Relaxed structures: I41/a SrWO4(001) on P4/nmm LiOH(001)

2 cells of SrWO4(001) on 5 of LiOH(001), with [1-10] along [120]; the film is strained by +2.5% and +2.5% in the plane and −2.6% along its normal. The learned potential PET-MAD placed the film on the substrate, for up to three pairs of terminations. DFT then relaxed up to 6 Å on each side of the interface, with the rest of the substrate held and the rest of the film rigid, and the same atoms of each slab alone.

The interface (50 H, 50 Li, 106 O, 14 Sr and 14 W atoms), relaxed in r2SCAN+rVV10:
234
Lattice="3.5046 7.0091 0 -7.0091 3.5046 0 0 0 53.76" pbc="T T F"
H -0.001 1.744 6.694
H -3.505 5.248 6.694
H -0.001 5.248 6.694
H -3.505 8.753 6.694
H 0 8.753 6.694
O 0.003 1.748 7.651
O -3.501 5.253 7.651
O 0.003 5.253 7.651
O -3.501 8.757 7.651
O 0.003 8.757 7.651
Li -1.751 1.75 8.49
Li -3.503 3.501 8.492
Li 0.002 3.501 8.492
Li -5.255 5.254 8.49
Li -1.751 5.254 8.49
Li 1.754 5.254 8.49
Li -3.503 7.006 8.492
Li 0.002 7.006 8.492
Li -1.751 8.759 8.49
Li -3.503 10.51 8.492
O -5.253 3.502 9.334
O -1.749 3.502 9.334
O -5.253 7.006 9.334
O -1.749 7.006 9.334
O 1.756 7.006 9.334
H -5.268 3.493 10.294
H -1.763 3.493 10.294
H 1.741 3.493 10.294
H -1.763 6.997 10.294
H 1.742 6.997 10.294
H -0.009 1.746 10.77
H -3.513 5.251 10.77
H -0.009 5.251 10.77
H -3.513 8.755 10.77
H -0.009 8.755 10.77
O -3.505 1.752 11.73
O 0 1.752 11.73
O -3.505 5.257 11.73
O 0 5.257 11.73
O -3.505 8.761 11.73
Li 0 0 12.572
Li -1.752 1.752 12.572
Li -3.505 3.505 12.572
Li 0 3.505 12.572
Li -5.257 5.257 12.572
Li -1.752 5.257 12.572
Li 1.752 5.257 12.572
Li -3.505 7.009 12.572
Li 0 7.009 12.572
Li -1.752 8.761 12.572
O -5.257 3.505 13.415
O -1.752 3.505 13.415
O 1.752 3.505 13.415
O -1.752 7.009 13.415
O 1.752 7.009 13.415
H -5.257 3.505 14.378
H -1.752 3.505 14.378
H 1.752 3.505 14.378
H -1.752 7.009 14.378
H 1.752 7.009 14.378
H -3.505 1.752 14.853
H 0 1.752 14.853
H -3.505 5.257 14.853
H 0 5.257 14.853
H -3.505 8.761 14.853
O -3.505 1.752 15.816
O 0 1.752 15.816
O -3.505 5.257 15.816
O 0 5.257 15.816
O -3.505 8.761 15.816
Li 0 0 16.659
Li -1.752 1.752 16.659
Li -3.505 3.505 16.659
Li 0 3.505 16.659
Li -5.257 5.257 16.659
Li -1.752 5.257 16.659
Li 1.752 5.257 16.659
Li -3.505 7.009 16.659
Li 0 7.009 16.659
Li -1.752 8.761 16.659
O -5.257 3.505 17.501
O -1.752 3.505 17.501
O 1.752 3.505 17.501
O -1.752 7.009 17.501
O 1.752 7.009 17.501
H -5.257 3.505 18.465
H -1.752 3.505 18.465
H 1.752 3.505 18.465
H -1.752 7.009 18.465
H 1.752 7.009 18.465
H -3.505 1.752 18.939
H 0 1.752 18.939
H -3.505 5.257 18.939
H 0 5.257 18.939
H -3.505 8.761 18.939
O -3.505 1.752 19.903
O 0 1.752 19.903
O -3.505 5.257 19.903
O 0 5.257 19.903
O -3.505 8.761 19.903
Li 0 0 20.745
Li -1.752 1.752 20.745
Li -3.505 3.505 20.745
Li 0 3.505 20.745
Li -5.257 5.257 20.745
Li -1.752 5.257 20.745
Li 1.752 5.257 20.745
Li -3.505 7.009 20.745
Li 0 7.009 20.745
Li -1.752 8.761 20.745
O -5.257 3.505 21.587
O -1.752 3.505 21.587
O 1.752 3.505 21.587
O -1.752 7.009 21.587
O 1.752 7.009 21.587
H -5.269 3.5 22.548
H -1.76 3.492 22.548
H 1.751 3.515 22.549
H -1.732 7.026 22.547
H 1.749 7.021 22.548
H -3.634 1.882 22.955
H 0.137 1.864 22.987
H 0.114 5.059 23.009
H -3.611 5.354 23.096
H -3.49 8.543 23.084
O -3.556 1.795 23.908
O 0.069 1.78 23.941
O 0.046 5.152 23.962
O -3.481 8.64 24.039
O -3.543 5.297 24.053
Li 0.032 6.991 24.622
Li -1.752 1.764 24.678
Li -1.729 5.208 24.711
Li -3.501 10.475 24.685
Li -3.53 3.503 24.86
Li 0.01 3.458 24.895
Li -5.277 5.231 24.866
Li 1.768 5.207 24.906
Li -1.722 8.73 24.88
Li -3.44 6.985 24.957
O 1.765 7.011 25.406
O -1.768 3.453 25.588
O -5.239 3.465 25.674
O -1.652 6.988 25.69
O 1.626 3.524 25.968
H 1.572 7.222 26.326
H -5.714 3.587 26.505
H -1.731 3.722 26.51
H -1.384 6.529 26.493
H -4.792 6.548 26.569
O -1.27 5.018 27.929
O -4.028 5.744 27.909
O 1.06 7.705 27.991
O -3.22 10.328 27.97
Sr 0.818 3.699 28.706
Sr -1.034 9.008 28.747
W -2.656 5.417 28.959
W 2.435 7.253 29.006
O -3.119 3.897 29.824
O -2.319 7.002 29.782
O -0.565 1.759 29.858
O 2.038 5.697 29.859
O -5.758 3.129 30.707
O -0.546 4.899 30.676
O -4.969 6.035 30.691
O 0.289 7.803 30.7
Sr -1.863 2.839 31.723
W -5.372 4.59 31.677
W -0.111 6.338 31.662
Sr -3.618 8.084 31.699
O 0.195 1.443 32.672
O -3.925 4.234 32.664
O 1.323 5.966 32.663
O -1.555 6.701 32.651
O -3.049 1.566 33.598
O -0.682 4.1 33.598
O -4.801 6.823 33.598
O -2.434 9.357 33.598
W 0.762 3.709 34.584
Sr -2.744 5.463 34.583
Sr 2.513 7.215 34.583
W -0.99 8.966 34.584
O 0.366 2.264 35.57
O -4.105 3.403 35.568
O 1.152 5.155 35.568
O -1.386 7.521 35.57
O -2.264 1.389 36.48
O -1.479 4.279 36.481
O -4.016 6.645 36.48
O -3.231 9.536 36.481
W -1.867 2.833 37.465
Sr -5.372 4.587 37.466
Sr -0.115 6.339 37.466
W -3.619 8.09 37.465
O -0.421 2.443 38.45
O -3.311 3.225 38.452
O 1.946 4.977 38.452
O -2.173 7.7 38.45
O -6.553 3.319 39.364
O -1.296 5.071 39.364
O -4.186 5.852 39.363
O 1.071 7.605 39.363
Sr 0.761 3.71 40.348
W -2.742 5.461 40.349
W 2.514 7.213 40.349
Sr -0.992 8.967 40.348
O -0.601 1.65 41.333
O -3.139 4.017 41.335
O 2.118 5.769 41.335
O -2.353 6.907 41.333
O -5.726 3.13 42.272
O -0.469 4.882 42.272
O -5.021 6.041 42.27
O 0.236 7.793 42.27
W -5.372 4.586 43.248
W -0.116 6.338 43.248
Sr -1.867 2.836 43.258
Sr -3.62 8.093 43.258
O 0.171 1.457 44.208
O -3.906 4.213 44.209
O 1.351 5.965 44.209
O -1.581 6.714 44.208
O -2.974 1.531 45.169
O -0.761 4.137 45.176
O -4.726 6.788 45.169
O -2.514 9.394 45.176
W 0.762 3.708 46.073
Sr -2.744 5.464 46.099
Sr 2.513 7.216 46.099
W -0.99 8.964 46.073
O 0.313 2.314 47.058
O -4.041 3.342 47.064
O 1.216 5.094 47.064
O -1.44 7.571 47.058

The strained slab of I41/a SrWO4(001) alone (56 O, 14 Sr and 14 W atoms), relaxed in r2SCAN+rVV10:
84
Lattice="3.5046 7.0091 0 -7.0091 3.5046 0 0 0 33.6" pbc="T T F"
O -1.377 5.007 7.208
O -4.131 5.896 7.208
O 1.125 7.649 7.208
O -3.13 10.265 7.208
Sr 0.752 3.7 8.171
W -2.753 5.452 8.213
W 2.503 7.205 8.213
Sr -1.001 8.957 8.171
O -0.567 1.717 9.116
O -3.186 3.932 9.118
O 2.07 5.685 9.117
O -2.319 6.974 9.115
O -5.762 3.111 10.045
O -0.505 4.863 10.045
O -4.998 6.041 10.046
O 0.259 7.794 10.045
Sr -1.874 2.823 11.021
W -5.378 4.575 11.011
W -0.121 6.328 11.01
Sr -3.626 8.08 11.02
O 0.183 1.425 11.997
O -3.929 4.22 11.996
O 1.328 5.972 11.995
O -1.569 6.681 11.997
O -3.055 1.554 12.932
O -0.688 4.088 12.931
O -4.808 6.811 12.932
O -2.44 9.345 12.931
W 0.756 3.696 13.917
Sr -2.75 5.45 13.916
Sr 2.507 7.203 13.916
W -0.997 8.953 13.917
O 0.359 2.252 14.903
O -4.112 3.39 14.901
O 1.145 5.143 14.901
O -1.393 7.509 14.903
O -2.27 1.376 15.813
O -1.485 4.267 15.814
O -4.022 6.633 15.813
O -3.237 9.524 15.814
W -1.874 2.82 16.799
Sr -5.379 4.574 16.799
Sr -0.122 6.327 16.799
W -3.626 8.077 16.799
O -0.427 2.431 17.783
O -3.318 3.213 17.786
O 1.939 4.965 17.786
O -2.179 7.688 17.783
O -6.56 3.306 18.697
O -1.303 5.059 18.697
O -4.193 5.84 18.696
O 1.064 7.592 18.696
Sr 0.754 3.698 19.681
W -2.749 5.449 19.682
W 2.508 7.201 19.682
Sr -0.998 8.955 19.681
O -0.607 1.638 20.666
O -3.145 4.004 20.668
O 2.112 5.757 20.668
O -2.359 6.895 20.666
O -5.733 3.117 21.605
O -0.476 4.87 21.605
O -5.027 6.029 21.603
O 0.229 7.781 21.603
Sr -1.874 2.824 22.592
W -5.379 4.574 22.581
W -0.122 6.326 22.581
Sr -3.626 8.08 22.592
O 0.165 1.444 23.541
O -3.913 4.201 23.542
O 1.344 5.953 23.542
O -1.587 6.701 23.541
O -2.98 1.519 24.502
O -0.768 4.125 24.509
O -4.733 6.776 24.502
O -2.52 9.382 24.509
W 0.755 3.695 25.406
Sr -2.75 5.452 25.432
Sr 2.507 7.204 25.432
W -0.997 8.952 25.406
O 0.306 2.302 26.391
O -4.047 3.329 26.397
O 1.21 5.082 26.397
O -1.446 7.558 26.391
